Relaxed structures from a DFT study of interstitial H at the coincidence interface of RuAl(110) with Ta-terminated WC-type TaN(0001)

They can include metastable forms and reference structures, such as a clean host or a free molecule. Learned potentials proposed many of the starting structures, and made any amorphous part.

A slab (Al72HN60Ru72Ta80), relaxed in r2SCAN with the first 64 atoms held:
285
Lattice="5.9655 8.4365 0 -11.931 8.4365 0 0 0 34.61" pbc="T T F"
N -7.121 5.087 13.635
N -4.138 9.305 13.635
N 0.288 2.91 13.717
N -2.124 4.574 13.695
N 0.577 5.854 13.723
N -4.454 6.329 13.667
N -9.497 6.762 13.686
N 3.271 7.128 13.717
N -1.829 7.568 13.686
N -6.803 8.029 13.68
N 0.858 8.792 13.695
N -9.223 9.69 13.701
N 3.56 10.072 13.723
N -1.472 10.547 13.667
N -6.514 10.981 13.686
N 1.154 11.786 13.686
N -3.82 12.247 13.68
N -8.938 12.615 13.714
N -6.24 13.908 13.701
N -5.955 16.833 13.714
Ta -5.48 4.962 15.148
Ta -7.744 6.663 15.117
Ta -5.074 7.925 15.134
Ta -2.498 9.18 15.148
Ta -4.761 10.881 15.117
Ta -2.091 12.143 15.134
Ta -0.699 1.495 15.214
Ta -3.192 3.158 15.166
Ta -0.463 4.375 15.161
Ta 2.284 5.713 15.214
Ta -2.798 6.119 15.161
Ta -0.21 7.376 15.166
Ta -10.173 8.265 15.16
Ta 2.52 8.593 15.161
Ta -7.499 9.578 15.185
Ta 0.185 10.337 15.161
Ta -9.926 11.238 15.174
Ta -7.19 12.484 15.16
Ta -4.517 13.796 15.185
Ta -6.944 15.456 15.174
Ru -2.602 7.623 17.318
Ru 0.381 11.841 17.318
Ru 0.407 3.446 17.375
Ru -8.766 7.546 17.354
Ru -5.931 7.513 17.41
Ru 3.39 7.664 17.375
Ru -2.948 11.731 17.41
Ru -5.783 11.764 17.354
Ru -8.652 11.877 17.371
Ru -5.669 16.095 17.371
Ru -2.416 3.528 17.461
Ru 0.566 7.746 17.461
Al -7.264 5.331 17.554
Al -4.137 5.532 17.618
Al -1.043 5.674 17.604
Al -4.282 9.549 17.554
Al -10.13 9.738 17.606
Al -1.155 9.75 17.618
Al 1.939 9.892 17.604
Al -7.148 13.956 17.606
Al -1.139 1.342 17.839
Al 1.844 5.56 17.839
Al -7.227 9.692 17.823
Al -4.244 13.91 17.823
H -10.926 9.837 5.487
Ta -0.694 1.523 6.523
Ta -3.069 3.207 6.518
Ta -0.4 4.487 6.523
Ta -5.458 4.901 6.496
Ta 2.287 5.733 6.525
Ta -2.777 6.166 6.509
Ta -7.85 6.598 6.506
Ta -0.091 7.428 6.513
Ta -5.158 7.855 6.502
Ta -10.235 8.276 6.516
Ta 2.598 8.697 6.52
Ta -2.475 9.119 6.501
Ta -7.535 9.543 6.512
Ta 0.208 10.382 6.508
Ta -4.863 10.812 6.501
Ta -9.938 11.229 6.519
Ta -2.177 12.074 6.501
Ta -7.261 12.489 6.518
Ta -4.566 13.772 6.509
Ta -6.965 15.434 6.523
N 0.302 2.928 7.987
N -2.082 4.614 7.985
N 0.601 5.88 7.991
N -4.464 6.309 7.971
N 3.285 7.145 7.991
N -1.781 7.571 7.976
N -6.85 8.002 7.973
N 0.902 8.833 7.982
N -4.165 9.265 7.968
N -9.24 9.684 7.98
N 3.58 10.097 7.986
N -1.48 10.528 7.97
N -6.554 10.952 7.979
N 1.202 11.788 7.975
N -3.868 12.221 7.97
N -8.942 12.636 7.985
N -1.183 13.483 7.967
N -6.259 13.902 7.984
N -3.57 15.166 7.974
N -5.961 16.851 7.986
Ta -0.691 1.524 9.399
Ta -3.076 3.209 9.391
Ta -0.392 4.473 9.397
Ta -5.456 4.906 9.373
Ta 2.292 5.743 9.401
Ta -2.774 6.166 9.383
Ta -7.841 6.599 9.375
Ta -0.092 7.428 9.391
Ta -5.156 7.863 9.373
Ta -10.232 8.281 9.389
Ta 2.59 8.692 9.396
Ta -2.473 9.124 9.374
Ta -7.546 9.551 9.385
Ta 0.209 10.385 9.382
Ta -4.858 10.818 9.374
Ta -9.936 11.23 9.395
Ta -2.173 12.082 9.372
Ta -7.249 12.5 9.391
Ta -4.562 13.769 9.384
Ta -6.952 15.449 9.398
N 0.299 2.922 10.846
N -2.087 4.609 10.835
N -7.142 5.055 10.812
N 0.6 5.873 10.844
N -4.462 6.314 10.818
N 3.282 7.14 10.847
N -1.784 7.57 10.826
N -6.844 8.014 10.82
N 0.896 8.828 10.835
N -4.16 9.273 10.812
N -9.232 9.688 10.836
N 3.583 10.091 10.844
N -1.479 10.532 10.817
N -6.551 10.957 10.828
N 1.199 11.788 10.825
N -3.861 12.232 10.819
N -8.944 12.635 10.845
N -6.249 13.906 10.838
N -3.568 15.175 10.828
N -5.96 16.853 10.844
Ta -7.831 6.614 12.25
Ta -4.848 10.832 12.25
Ta -0.7 1.511 12.303
Ta -3.09 3.194 12.278
Ta -0.406 4.463 12.286
Ta -5.453 4.913 12.256
Ta 2.282 5.729 12.303
Ta -2.781 6.159 12.268
Ta -0.107 7.413 12.278
Ta -5.145 7.876 12.251
Ta -10.227 8.287 12.277
Ta 2.577 8.681 12.286
Ta -2.47 9.132 12.256
Ta -7.533 9.563 12.28
Ta 0.201 10.377 12.267
Ta -9.938 11.224 12.285
Ta -2.162 12.094 12.251
Ta -7.244 12.505 12.277
Ta -4.55 13.781 12.28
Ta -6.955 15.442 12.286
Al -4.138 3.451 19.608
Ru -5.68 5.506 19.606
Ru -2.642 5.545 19.636
Al -4.177 7.595 19.599
Al -1.155 7.669 19.609
Ru -2.698 9.725 19.606
Ru 0.341 9.764 19.636
Al -1.193 11.813 19.599
Ru 0.361 1.3 19.729
Al -1.113 3.432 19.714
Al 1.817 3.441 19.679
Ru 3.344 5.518 19.729
Ru 0.318 5.557 19.703
Al -10.144 7.586 19.67
Al -7.213 7.598 19.698
Al 1.87 7.65 19.714
Al 4.8 7.659 19.679
Ru -8.698 9.728 19.715
Ru -5.662 9.685 19.665
Ru 3.301 9.776 19.703
Al -7.161 11.805 19.67
Al -4.231 11.816 19.698
Ru -5.715 13.946 19.715
Ru -2.679 13.903 19.665
Al -4.165 5.52 21.743
Ru -2.668 7.63 21.739
Al -1.182 9.739 21.743
Ru 0.315 11.848 21.739
Al -1.165 1.312 21.815
Ru -2.672 3.419 21.77
Ru 0.326 3.423 21.802
Al -7.143 5.503 21.776
Al -1.186 5.528 21.799
Al 1.818 5.53 21.815
Ru -8.65 7.609 21.789
Ru -5.655 7.613 21.762
Ru 0.311 7.637 21.77
Ru 3.308 7.642 21.802
Al -7.152 9.718 21.794
Al -4.161 9.722 21.776
Al 1.797 9.746 21.799
Ru -8.635 11.838 21.795
Ru -5.668 11.827 21.789
Ru -2.672 11.831 21.761
Al -4.17 13.936 21.794
Ru -5.653 16.057 21.794
Al -10.131 9.733 21.854
Al -7.148 13.951 21.854
Ru 0.308 1.302 23.932
Al -4.169 3.406 23.87
Al -1.182 3.415 23.89
Al 1.81 3.407 23.907
Ru -5.648 5.516 23.886
Ru -2.681 5.518 23.892
Ru 0.313 5.523 23.91
Ru 3.291 5.52 23.931
Al -10.131 7.622 23.903
Al -7.145 7.615 23.882
Al -4.157 7.626 23.864
Al -1.186 7.625 23.869
Al 1.801 7.633 23.889
Al 4.792 7.625 23.907
Ru -8.63 9.728 23.924
Ru -5.656 9.726 23.9
Ru -2.665 9.734 23.886
Ru 0.302 9.736 23.892
Ru 3.296 9.741 23.91
Al -7.148 11.84 23.903
Al -4.162 11.833 23.882
Al -1.174 11.844 23.864
Ru -5.647 13.946 23.924
Ru -2.673 13.944 23.899
Al -1.186 1.298 26.023
Ru -2.676 3.41 25.984
Ru 0.309 3.408 25.996
Al -7.143 5.513 25.995
Al -4.165 5.514 25.997
Al -1.182 5.516 26.002
Al 1.797 5.516 26.023
Ru -8.633 7.62 25.993
Ru -5.651 7.62 25.978
Ru -2.672 7.624 25.975
Ru 0.307 7.629 25.983
Ru 3.292 7.626 25.995
Al -10.125 9.733 26.026
Al -7.14 9.731 26.016
Al -4.16 9.731 25.995
Al -1.183 9.733 25.998
Al 1.801 9.735 26.002
Ru -8.635 11.843 26.004
Ru -5.65 11.838 25.993
Ru -2.668 11.839 25.978
Ru 0.31 11.842 25.975
Al -4.158 13.949 26.015
Al -7.141 13.951 26.026
Ru -5.652 16.061 26.003
Ru 0.308 1.294 28.111
Al -4.167 3.404 28.07
Al -1.188 3.401 28.076
Al 1.8 3.402 28.086
Ru -5.654 5.513 28.089
Ru -2.674 5.514 28.09
Ru 0.303 5.514 28.104
Ru 3.291 5.513 28.111
Al -10.122 7.625 28.086
Al -7.138 7.625 28.073
Al -4.161 7.62 28.065
Al -1.185 7.622 28.069
Al 1.795 7.62 28.075
Al 4.782 7.62 28.085
Ru -8.63 9.732 28.11
Ru -5.644 9.731 28.097
Ru -2.672 9.731 28.089
Ru 0.308 9.732 28.091
Ru 3.286 9.731 28.104
Al -7.139 11.843 28.087
Al -4.155 11.843 28.074
Al -1.179 11.839 28.067
Ru -2.662 13.949 28.097
Ru -5.647 13.95 28.11
